Relaxed structures: C2/c LiTa3O8(110) on C2221 Y3TaO7(100)

2 cells of LiTa3O8(110) on 1 of Y3TaO7(100), with [1-10] along [001]; the film is strained by +4.2% and +0.0% in the plane and −1.2% along its normal. The learned potential PET-MAD placed the film on the substrate, for up to three pairs of terminations. DFT then relaxed up to 6 Å on each side of the interface, with the rest of the substrate held and the rest of the film rigid, and the same atoms of each slab alone.

The interface (Li12O166Ta46Y30), relaxed in r2SCAN+rVV10:
254
Lattice="7.4245 0 0 0 10.4666 0 0 0 56" pbc="T T F"
O 3.774 9.032 7.07
Y 2.032 7.79 7.313
Y 5.387 7.5 7.426
O 0.135 6.504 7.496
O 3.511 6.337 7.565
O 4.539 3.683 8.075
O 5.846 8.801 8.943
O 1.843 4.64 8.969
Ta 3.817 4.973 9.014
Y 3.717 10.335 8.99
O 1.893 1.14 9.082
O 5.585 5.987 9.128
O 1.731 8.833 9.085
Ta 0.07 5.366 9.168
O 5.502 1.006 9.369
Y 7.42 10.43 9.493
O 7.055 3.767 10.053
Y 1.805 2.714 10.6
O 0.275 6.437 10.648
O 3.564 6.517 10.648
O 3.789 3.909 10.678
Y 5.551 7.633 10.859
Y 5.457 2.421 11
Y 1.97 7.976 11.131
O 0.203 1.313 11.337
O 3.978 9.224 11.278
O 7.219 9.139 11.351
O 3.346 1.372 11.547
Y 3.68 5.197 12.603
Ta 0 0 12.835
Ta 3.712 0 12.82
O 5.568 0.704 12.827
O 5.568 3.781 12.827
O 1.856 3.882 12.827
O 5.568 6.585 12.827
O 1.856 6.686 12.827
O 1.856 9.762 12.827
Y 0 5.233 13.022
O 0.308 1.335 14.199
O 7.117 9.132 14.199
O 3.524 1.288 14.351
O 3.9 9.179 14.351
Y 5.622 2.433 14.562
Y 1.802 8.034 14.562
Y 1.91 2.801 14.818
Y 5.515 7.666 14.818
O 7.236 3.945 15.029
O 0.188 6.521 15.029
O 4.02 3.898 15.18
O 3.405 6.568 15.18
Y 3.712 0 16.358
Ta 3.712 5.233 16.545
O 5.568 1.351 16.553
O 1.856 1.453 16.553
O 1.856 4.529 16.553
Ta 0 5.233 16.56
O 5.568 5.938 16.553
O 5.568 9.014 16.553
O 1.856 9.116 16.553
Y 0 0 16.748
O 7.117 3.898 17.925
O 0.308 6.568 17.925
O 3.9 3.945 18.076
O 3.524 6.521 18.076
Y 1.802 2.801 18.288
Y 5.622 7.666 18.288
Y 5.515 2.433 18.544
Y 1.91 8.034 18.544
O 0.188 1.288 18.755
O 7.236 9.179 18.755
O 3.405 1.335 18.906
O 4.02 9.132 18.906
Y 3.712 5.233 20.084
Ta 0.012 0.002 20.238
O 1.801 6.66 20.23
O 5.572 0.672 20.283
O 5.532 3.78 20.322
O 5.627 6.584 20.252
O 1.857 9.726 20.287
Ta 3.702 10.465 20.281
O 1.875 3.837 20.367
Y 0.023 5.195 20.553
O 0.308 1.302 21.668
O 7.14 9.151 21.661
O 3.448 1.289 21.754
O 3.931 9.149 21.848
Y 1.824 7.899 22.002
Y 5.555 2.404 22.053
O 3.537 6.316 22.259
Y 5.607 7.608 22.253
Y 1.897 2.768 22.505
O 0.185 6.465 22.483
O 7.21 3.846 22.627
O 4.009 3.711 22.948
Y 7.42 0.036 23.596
Y 3.663 0.004 23.774
O 5.54 1.095 23.764
Ta 3.644 5.316 23.876
O 1.692 9.029 23.936
O 1.843 1.246 24.034
O 5.548 5.905 23.996
O 1.848 4.699 24.053
O 5.872 8.846 24.126
Ta 7.339 5.043 24.176
O 3.403 7.017 24.874
O 0.195 6.565 25.538
O 6.986 3.974 25.585
Y 5.468 7.523 25.642
Y 1.766 8.019 25.8
O 3.984 4.631 25.935
O 3.836 9.507 26.117
Li 0.371 5.028 26.926
O 2.691 1.323 27.367
O 2.653 6.621 27.429
O 6.506 8.559 27.366
Ta 3.7 5.02 27.649
Ta 3.664 10.222 27.794
O 1.92 4.043 27.901
O 5.291 6.14 27.954
O 1.862 9.151 27.974
O 5.316 0.765 28.095
Li 7.331 10.154 28.156
O 4.253 3.27 28.624
O 0.306 1.823 28.711
Ta 2.113 2.438 28.85
Ta 6.022 7.691 28.944
O 4.157 8.52 28.897
Ta 5.889 2.326 29.127
O 0.441 6.97 29.062
Ta 2.197 7.593 29.154
O 2.977 0.661 29.777
O 6.569 4.027 29.794
O 3.078 5.891 29.807
O 6.627 9.383 29.854
O 2.182 3.316 30.591
O 5.696 1.485 30.768
O 5.758 6.708 30.782
O 2.078 8.561 30.791
Ta 2.827 4.947 31.502
Ta 6.609 4.97 31.497
Ta 2.844 10.237 31.509
O 0.929 0.489 31.607
O 0.933 5.629 31.57
Ta 6.664 10.156 31.587
O 4.57 4.055 31.689
O 4.576 9.34 31.708
O 3.451 1.418 32.38
O 3.451 6.651 32.38
O 6.891 3.323 32.479
O 6.891 8.556 32.479
Ta 5.13 2.306 32.703
Li 1.309 2.35 32.721
Ta 5.13 7.539 32.703
Li 1.309 7.583 32.721
O 6.009 0.689 33.188
O 6.009 5.922 33.188
O 2.342 4.262 33.331
O 2.342 9.495 33.331
O 4.874 3.026 34.419
O 4.874 8.26 34.419
O 1.204 1.363 34.564
O 1.204 6.596 34.564
Li 5.904 4.934 35.029
Ta 2.086 4.978 35.05
Ta 2.086 10.212 35.05
Li 5.904 10.167 35.029
O 0.325 3.963 35.272
O 0.325 9.196 35.272
O 3.763 0.638 35.371
O 3.763 5.871 35.371
O 6.28 1.586 36.14
O 2.64 3.203 36.057
O 6.28 6.819 36.14
O 2.64 8.436 36.057
Ta 0.558 2.34 36.216
Ta 4.376 2.324 36.224
Ta 0.558 7.574 36.216
Ta 4.376 7.557 36.224
O 1.49 0.572 36.971
O 5.132 3.98 36.999
O 1.49 5.805 36.971
O 5.132 9.214 36.999
O 0.598 3.227 37.931
O 0.598 8.46 37.931
O 4.235 1.404 37.962
O 4.235 6.637 37.962
Ta 1.352 4.883 38.709
Ta 5.166 4.866 38.714
Ta 1.352 10.116 38.709
Ta 5.166 10.099 38.714
O 6.87 0.384 38.793
O 6.87 5.617 38.793
O 3.087 4.006 38.874
O 3.087 9.239 38.874
O 1.962 1.339 39.56
O 1.962 6.572 39.56
O 5.402 3.244 39.66
O 5.402 8.477 39.66
Ta 3.641 2.227 39.883
Li 7.244 2.271 39.902
Ta 3.641 7.46 39.883
Li 7.244 7.505 39.902
O 4.52 0.61 40.369
O 4.52 5.843 40.369
O 0.853 4.183 40.512
O 0.853 9.417 40.512
O 3.385 2.947 41.6
O 3.385 8.181 41.6
O 7.14 1.284 41.744
O 7.14 6.517 41.744
Ta 0.597 4.899 42.23
Li 4.415 4.855 42.21
Ta 0.597 10.133 42.23
Li 4.415 10.088 42.21
O 6.26 3.884 42.452
O 6.26 9.117 42.452
O 2.273 0.559 42.552
O 2.273 5.792 42.552
O 4.817 1.525 43.34
O 1.121 3.127 43.278
O 4.817 6.758 43.34
O 1.121 8.361 43.278
Ta 6.511 2.3 43.385
Ta 6.511 7.533 43.385
Ta 2.905 2.223 43.487
Ta 2.905 7.456 43.487
O 0.004 0.49 44.135
O 0.004 5.724 44.135
O 3.57 3.842 44.306
O 3.57 9.075 44.306
O 2.745 1.202 45.101
O 2.745 6.435 45.101
O 6.472 3.065 45.18
O 6.472 8.298 45.18
Ta 7.265 4.864 45.772
Ta 7.265 10.097 45.772
Ta 3.537 4.73 46.086
Ta 3.537 9.963 46.086
O 5.382 0.058 46.194
O 1.434 3.875 46.211
O 5.382 5.291 46.194
O 1.434 9.108 46.211
Li 5.426 2.049 46.599
Li 5.426 7.282 46.599
O 0.323 1.099 46.835
O 0.323 6.333 46.835
O 3.776 3.08 46.981
O 3.776 8.313 46.981
Ta 1.98 2.15 47.336
Ta 1.98 7.383 47.336
O 2.972 0.511 47.587
O 2.972 5.744 47.587
O 1.529 2.694 48.9
O 1.529 7.927 48.9
